Relaxed surfaces of BaB2O4 (Aea2)

Miller indices refer to the conventional cell with roughly a = 12.5 Å, b = 7.1 Å, c = 4.4 Å. A slab's termination, or an adsorbate's site, needn't be the most stable one. Unless it was free, the lattice is the bulk crystal's, which may come from another functional.

A (010) slab (20 B, 10 Ba and 40 O atoms), relaxed in r2SCAN+rVV10 with the first 26 atoms held:
70
Lattice="4.4018 0 0 0 12.5107 0 0 0 32.0931" pbc="T T F"
O 0.647 8.93 13.322
O 2.848 9.836 13.322
B 3.659 8.714 13.447
B 1.458 10.052 13.447
O 3.257 7.463 13.64
O 1.056 11.303 13.64
O 3.257 1.208 14.936
O 1.056 5.048 14.936
B 3.659 2.459 15.128
B 1.458 3.797 15.128
O 0.647 2.675 15.253
O 2.848 3.581 15.253
Ba 1.13 0 16.047
Ba 3.331 6.255 16.047
O 2.848 8.93 16.84
O 0.647 9.836 16.84
B 1.458 8.714 16.965
B 3.659 10.052 16.965
O 1.056 7.463 17.158
O 3.257 11.303 17.158
O 1.056 1.208 18.453
O 3.257 5.048 18.453
B 1.458 2.459 18.646
B 3.659 3.797 18.646
O 2.848 2.675 18.771
O 0.647 3.581 18.771
O 3.257 1.187 8.176
B 3.653 2.447 8.244
B 1.453 3.809 8.244
O 1.056 5.068 8.176
O 0.647 2.676 8.312
O 2.848 3.579 8.312
Ba 1.12 0.057 9.02
Ba 3.321 6.198 9.02
O 2.82 8.932 9.635
O 0.619 9.834 9.635
B 1.435 8.727 9.849
B 3.636 10.039 9.849
O 1.036 7.503 10.159
O 3.236 11.263 10.159
O 1.058 1.209 11.394
O 3.259 5.047 11.394
B 1.455 2.46 11.611
B 3.656 3.795 11.611
O 2.841 2.68 11.757
O 0.64 3.575 11.757
Ba 1.13 6.258 12.525
Ba 3.331 12.508 12.525
Ba 3.331 0.003 19.568
Ba 1.13 6.252 19.568
O 0.64 8.936 20.336
O 2.841 9.831 20.336
B 3.656 8.716 20.482
B 1.455 10.05 20.482
O 3.259 7.464 20.7
O 1.058 11.302 20.7
O 3.236 1.248 21.934
O 1.036 5.007 21.934
B 3.636 2.471 22.244
B 1.435 3.784 22.244
O 0.619 2.677 22.458
O 2.82 3.579 22.458
Ba 3.321 6.312 23.073
Ba 1.12 12.454 23.073
B 1.453 8.702 23.849
O 2.848 8.932 23.782
O 0.647 9.834 23.782
B 3.653 10.064 23.849
O 1.056 7.443 23.917
O 3.257 11.324 23.917
